Relaxed crystal structures

CdZn3Te4 (I-42m), relaxed in HSEsol:
{"group": "I-42m", "cell": {"a": 6.176, "c": 12.313}, "sites": [["Cd", "2a", 0, 0, 0], ["Zn", "2b", 0, 0, 0.5], ["Zn", "4d", 0, 0.5, 0.25], ["Te", "8i", 0.2613, 0.2613, 0.1297]]}

CdAl2Te4 (I-42m), relaxed in HSEsol:
{"group": "I-42m", "cell": {"a": 5.934, "c": 12.507}, "sites": [["Cd", "2a", 0, 0, 0], ["Al", "4d", 0, 0.5, 0.25], ["Te", "8i", 0.2764, 0.2764, 0.1243]]}

CdAlBTe4 (I-4), relaxed in HSEsol:
{"group": "I-4", "cell": {"a": 5.93, "c": 11}, "sites": [["Cd", "2a", 0, 0, 0], ["B", "2b", 0, 0, 0.5], ["Al", "2c", 0, 0.5, 0.25], ["Te", "8g", 0.3072, 0.2723, 0.1292]]}
